Relaxed structures from a DFT study of MoBr2 (Cmce)

They can include metastable forms and reference structures, such as a clean host or a free molecule. Learned potentials proposed many of the starting structures, and made any amorphous part.

A crystal (MoBr2), relaxed in rev-vdW-DF2:
{"group": "Cmce", "cell": {"a": 14.859, "b": 11.846, "c": 11.852}, "sites": [["Br", "8d", 0.202, 0, 0.5], ["Br", "8f", 0, 0.1468, 0.6469], ["Br", "16g", 0.124, 0.0764, 0.2077], ["Br", "16g", 0.1244, 0.2077, 0.9237], ["Mo", "8d", 0.1253, 0, 0], ["Mo", "8f", 0, 0.0662, 0.8578], ["Mo", "8f", 0, 0.1424, 0.066]]}
